Relaxed surfaces of YCu2Al5 (Immm)

Miller indices refer to the conventional cell with roughly a = 4.0 Å, b = 7.2 Å, c = 9.6 Å. A slab's termination, or an adsorbate's site, needn't be the most stable one. Unless it was free, the lattice is the bulk crystal's, which may come from another functional.

A (010) slab (15 Al, 6 Cu and 3 Y atoms), relaxed in RPBE:
24
Lattice="3.9715 0 0 0 9.6313 0 0 0 25.349" pbc="T T F"
Al 0 3.381 7.667
Al 0 6.25 7.667
Cu 1.986 2.35 8.918
Cu 1.986 7.282 8.918
Al 1.986 4.816 9.088
Y 0 0 9.285
Al 0 3.396 10.41
Al 0 6.235 10.41
Al 1.986 1.515 11.273
Al 1.986 8.116 11.273
Al 0 0 12.675
Cu 0 2.427 12.675
Y 1.986 4.816 12.675
Cu 0 7.204 12.675
Al 1.986 1.515 14.076
Al 1.986 8.116 14.076
Al 0 3.396 14.939
Al 0 6.235 14.939
Y 0 0 16.064
Al 1.986 4.816 16.261
Cu 1.986 2.35 16.431
Cu 1.986 7.282 16.431
Al 0 3.381 17.682
Al 0 6.25 17.682

A (010) slab with Cl added as an adsorbate (30 Al, 1 Cl, 12 Cu and 6 Y atoms), relaxed in RPBE with the first 28 atoms held:
49
Lattice="7.9431 0 0 0 9.6313 0 0 0 25.349" pbc="T T F"
Al 0 3.381 6.417
Al 3.972 3.381 6.417
Al 0 6.25 6.417
Al 3.972 6.25 6.417
Cu 1.986 2.35 7.668
Cu 5.957 2.35 7.668
Cu 1.986 7.282 7.668
Cu 5.957 7.282 7.668
Al 1.986 4.816 7.838
Al 5.957 4.816 7.838
Y 0 0 8.035
Y 3.972 0 8.035
Al 0 3.396 9.16
Al 3.972 3.396 9.16
Al 0 6.235 9.16
Al 3.972 6.235 9.16
Al 1.986 1.515 10.023
Al 5.957 1.515 10.023
Al 1.986 8.116 10.023
Al 5.957 8.116 10.023
Al 0 0 11.425
Al 3.972 0 11.425
Cu 0 2.427 11.425
Cu 3.972 2.427 11.425
Y 1.986 4.816 11.425
Y 5.957 4.816 11.425
Cu 0 7.204 11.425
Cu 3.972 7.204 11.425
Al 1.986 1.484 12.835
Al 5.957 1.488 12.836
Al 1.986 8.148 12.835
Al 5.957 8.143 12.836
Al 3.975 3.394 13.674
Al 7.94 3.394 13.674
Al 3.975 6.237 13.674
Al 7.94 6.237 13.674
Al 1.986 4.816 14.9
Y 3.996 0 14.97
Y 7.918 0 14.971
Al 5.957 4.816 15.028
Cu 5.957 2.431 15.136
Cu 5.957 7.2 15.136
Cu 1.986 2.332 15.176
Cu 1.986 7.299 15.176
Al 0.066 3.434 16.436
Al 3.905 3.434 16.436
Al 0.066 6.198 16.436
Al 3.905 6.198 16.436
Cl 5.957 0 16.92

A (010) slab with Cl added as an adsorbate (30 Al, 1 Cl, 12 Cu and 6 Y atoms), relaxed in RPBE with the first 28 atoms held:
49
Lattice="7.9431 0 0 0 9.6313 0 0 0 25.349" pbc="T T F"
Al 0 3.381 6.417
Al 3.972 3.381 6.417
Al 0 6.25 6.417
Al 3.972 6.25 6.417
Cu 1.986 2.35 7.668
Cu 5.957 2.35 7.668
Cu 1.986 7.282 7.668
Cu 5.957 7.282 7.668
Al 1.986 4.816 7.838
Al 5.957 4.816 7.838
Y 0 0 8.035
Y 3.972 0 8.035
Al 0 3.396 9.16
Al 3.972 3.396 9.16
Al 0 6.235 9.16
Al 3.972 6.235 9.16
Al 1.986 1.515 10.023
Al 5.957 1.515 10.023
Al 1.986 8.116 10.023
Al 5.957 8.116 10.023
Al 0 0 11.425
Al 3.972 0 11.425
Cu 0 2.427 11.425
Cu 3.972 2.427 11.425
Y 1.986 4.816 11.425
Y 5.957 4.816 11.425
Cu 0 7.204 11.425
Cu 3.972 7.204 11.425
Al 1.987 1.509 12.81
Al 5.956 1.509 12.81
Al 1.993 8.118 12.822
Al 5.95 8.118 12.822
Al 0 3.39 13.714
Al 3.972 3.443 13.677
Al 0 6.226 13.691
Al 3.972 6.261 13.705
Y 3.972 0.054 14.82
Y 0 9.605 14.797
Cu 1.975 2.394 15.115
Cu 5.968 2.394 15.115
Al 1.992 4.847 15.093
Al 5.951 4.847 15.093
Cu 2.013 7.319 15.176
Cu 5.93 7.319 15.176
Al 3.972 3.302 16.429
Al 0 6.387 16.425
Al 0 3.515 16.523
Al 3.972 6.265 16.471
Cl 0 2.628 18.498
